Relaxed structures from a DFT study of an adlayer of CO on Al-terminated Al3Ta(110)

They can include metastable forms and reference structures, such as a clean host or a free molecule. Learned potentials proposed many of the starting structures, and made any amorphous part.

A slab (Al66C24O24Ta18), relaxed in rev-vdW-DF2 with the first 48 atoms held:
132
Lattice="10.8783 0 0 -2.7196 12.8247 0 0 0 25" pbc="T T F"
Al 1.36 2.138 6
Al 4.079 2.138 6
Al 6.799 2.138 6
Al 9.518 2.138 6
Al -1.36 6.412 6
Al 1.36 6.412 6
Al 4.079 6.412 6
Al 6.799 6.412 6
Al -1.36 10.687 6
Al 1.36 10.687 6
Al 4.079 10.687 6
Al 6.799 10.687 6
Al 0 0 7.36
Ta 2.72 0 7.36
Al 5.439 0 7.36
Ta 8.159 0 7.36
Ta 0 4.275 7.36
Al 2.72 4.275 7.36
Ta 5.439 4.275 7.36
Al 8.159 4.275 7.36
Al 0 8.55 7.36
Ta 2.72 8.55 7.36
Al 5.439 8.55 7.36
Ta 8.159 8.55 7.36
Al 1.36 2.138 8.72
Al 4.079 2.138 8.72
Al 6.799 2.138 8.72
Al 9.518 2.138 8.72
Al -1.36 6.412 8.72
Al 1.36 6.412 8.72
Al 4.079 6.412 8.72
Al 6.799 6.412 8.72
Al -1.36 10.687 8.72
Al 1.36 10.687 8.72
Al 4.079 10.687 8.72
Al 6.799 10.687 8.72
Ta 0 0 10.079
Al 2.72 0 10.079
Ta 5.439 0 10.079
Al 8.159 0 10.079
Al 0 4.275 10.079
Ta 2.72 4.275 10.079
Al 5.439 4.275 10.079
Ta 8.159 4.275 10.079
Ta 0 8.55 10.079
Al 2.72 8.55 10.079
Ta 5.439 8.55 10.079
Al 8.159 8.55 10.079
Al 4.056 10.678 11.426
Al 6.775 10.722 11.424
Al 4.074 2.112 11.498
Al 6.813 2.12 11.463
Al 1.371 2.158 11.454
Al 9.512 2.168 11.482
Al 1.344 6.429 11.528
Al 4.088 6.353 11.467
Al 6.786 6.38 11.513
Al 1.309 10.647 11.451
Al -1.383 10.737 11.489
Al 9.445 6.438 11.597
Al 10.735 0.087 12.649
Al 5.343 8.525 12.588
Al 2.585 12.713 12.56
Ta -0.055 4.339 12.766
Ta 2.631 0.016 12.936
Ta 2.724 8.535 12.938
Al -0.085 8.564 12.86
Ta 8.117 8.753 12.878
Ta 5.356 12.677 12.905
Ta 5.501 4.122 13.024
Al 2.71 4.314 12.974
Al 8.185 4.078 13.187
C 9.445 5.532 13.66
C 1.205 7.445 13.836
Al 7.05 1.969 14.173
Al 4.404 6.44 14.243
Al 7.52 6.476 14.249
C 6.236 8.88 14.244
C 6.134 0.198 14.27
Al 4.519 1.648 14.313
Al 1.51 10.693 14.3
C 0.676 0.463 14.362
Al 4.37 10.416 14.351
Al -1.175 10.668 14.442
Al 7.04 10.797 14.419
Al 10.079 2.049 14.502
C -1.735 8.271 14.507
C 3.562 3.352 14.557
C 0.602 3.56 14.602
Al 1.905 2.066 14.717
O 8.469 2.885 14.682
O 5.961 7.512 14.845
C 3.275 8.379 14.855
O 3.032 11.775 14.938
C 0.34 12.658 14.905
C 5.774 12.712 14.892
C 5.908 4.2 15.029
O 1.071 6.782 14.996
O -2.402 12.004 15.048
Al -0.592 5.99 15.47
Al 2.288 5.389 15.602
O -1.16 7.897 15.56
O 0.601 4.495 15.719
O 3.318 3.902 15.838
O 3.497 8.136 16.021
O 0.414 12.537 16.118
O 5.838 12.809 16.096
O 6.006 4.167 16.205
C 1.479 9.929 16.191
C 8.162 6.024 16.257
C 7.091 9.892 16.286
C 5.035 1.492 16.539
C -1.259 10.332 16.534
C 4.401 10.454 16.538
C 10.036 1.924 16.646
C 2.202 2.105 16.812
O 6.995 9.094 17.111
O 1.314 9.354 17.173
O 7.662 6.029 17.317
O 5.551 1.264 17.526
C 2.334 6.069 17.565
C -0.298 6.161 17.551
O -1.155 10.345 17.672
O 4.326 10.593 17.663
O 10.093 2.025 17.775
O 2.18 2.177 17.949
O -0.721 6.127 18.621
O 2.656 6.427 18.599
C 7.342 3.547 19.083
C 5.693 7.451 19.427
O 6.425 3.954 19.613
O 6.608 7.508 20.094

A slab (Al66C24O24Ta18), relaxed in rev-vdW-DF2 with the first 48 atoms held:
132
Lattice="10.8783 0 0 -2.7196 12.8247 0 0 0 25" pbc="T T F"
Al 1.36 2.138 6
Al 4.079 2.138 6
Al 6.799 2.138 6
Al 9.518 2.138 6
Al -1.36 6.412 6
Al 1.36 6.412 6
Al 4.079 6.412 6
Al 6.799 6.412 6
Al -1.36 10.687 6
Al 1.36 10.687 6
Al 4.079 10.687 6
Al 6.799 10.687 6
Al 0 0 7.36
Ta 2.72 0 7.36
Al 5.439 0 7.36
Ta 8.159 0 7.36
Ta 0 4.275 7.36
Al 2.72 4.275 7.36
Ta 5.439 4.275 7.36
Al 8.159 4.275 7.36
Al 0 8.55 7.36
Ta 2.72 8.55 7.36
Al 5.439 8.55 7.36
Ta 8.159 8.55 7.36
Al 1.36 2.138 8.72
Al 4.079 2.138 8.72
Al 6.799 2.138 8.72
Al 9.518 2.138 8.72
Al -1.36 6.412 8.72
Al 1.36 6.412 8.72
Al 4.079 6.412 8.72
Al 6.799 6.412 8.72
Al -1.36 10.687 8.72
Al 1.36 10.687 8.72
Al 4.079 10.687 8.72
Al 6.799 10.687 8.72
Ta 0 0 10.079
Al 2.72 0 10.079
Ta 5.439 0 10.079
Al 8.159 0 10.079
Al 0 4.275 10.079
Ta 2.72 4.275 10.079
Al 5.439 4.275 10.079
Ta 8.159 4.275 10.079
Ta 0 8.55 10.079
Al 2.72 8.55 10.079
Ta 5.439 8.55 10.079
Al 8.159 8.55 10.079
Al 1.318 6.396 11.4
Al 4.03 6.425 11.418
Al 6.818 10.689 11.444
Al 1.331 2.067 11.525
Al 9.49 2.149 11.487
Al 6.791 2.157 11.496
Al 6.771 6.437 11.493
Al 9.444 6.404 11.452
Al -1.368 10.64 11.475
Al 1.376 10.695 11.45
Al 4.074 10.744 11.5
Al 4.099 2.078 11.607
Al -0.127 8.456 12.57
Al 5.339 8.523 12.603
Al 2.581 4.039 12.709
Al 0.027 0.03 12.775
Ta 8.25 0 12.815
Ta -0.113 4.361 12.823
Ta 2.667 8.475 12.849
Ta 5.365 4.445 12.914
Ta 8.085 8.559 12.945
Al 8.092 4.291 12.986
Ta 0.044 12.613 13.004
Al 2.788 12.823 13.365
Al 1.649 6.223 14.048
Al 1.559 10.565 14.117
Al 10.05 2.148 14.218
C 3.376 4.978 14.241
C 6.969 1.057 14.291
Al -1.226 6.396 14.327
C 0.722 8.729 14.278
C 6.141 9.111 14.264
Al 4.464 10.453 14.283
Al 7.154 10.918 14.267
Al -0.985 10.197 14.373
C -1.881 11.954 14.365
Al 4.409 2.412 14.539
Al 6.953 6.448 14.49
Al 4.315 6.727 14.481
C 6.266 3.953 14.609
C 0.437 4.443 14.701
O 2.987 11.437 14.675
C 7.966 0.213 14.871
O 0.423 7.424 14.929
C 2.927 8.507 14.858
C 8.467 8.486 14.929
C 0.551 12.672 14.973
O 3.241 3.793 15.127
O 5.774 7.887 15.073
C 0.609 1.248 15.33
O -2.036 12.741 15.577
O 6.734 3.668 15.743
O 0.889 4.623 15.907
C 9.185 2.518 16.122
O 8.502 8.439 16.145
O 2.922 8.538 16.073
O 0.707 12.63 16.149
O 8.162 0.144 16.172
Al 7.236 1.837 16.236
O 1.223 1.898 16.246
C -1.268 6.049 16.379
C 7.263 11.127 16.421
C 4.61 2.045 16.549
Al 2.123 3.389 16.504
C 6.741 6.015 16.533
C 4.122 6.237 16.513
C -0.485 10.169 16.517
C 4.504 10.34 16.538
O 5.653 1.472 17.046
O 9.75 2.996 17.068
O 3.771 5.713 17.472
O 9.555 5.872 17.502
O 7.416 10.991 17.539
C 3.643 2.651 17.598
O -0.078 10.018 17.565
O 6.9 5.957 17.672
O 4.49 10.382 17.67
C 7.512 2.53 18.511
O 3.945 2.585 18.783
C 1.49 7.456 18.765
O 2.13 8.192 19.343
O 1.706 12.048 19.301
C 2.71 12.544 19.48
O 7.42 2.847 19.592
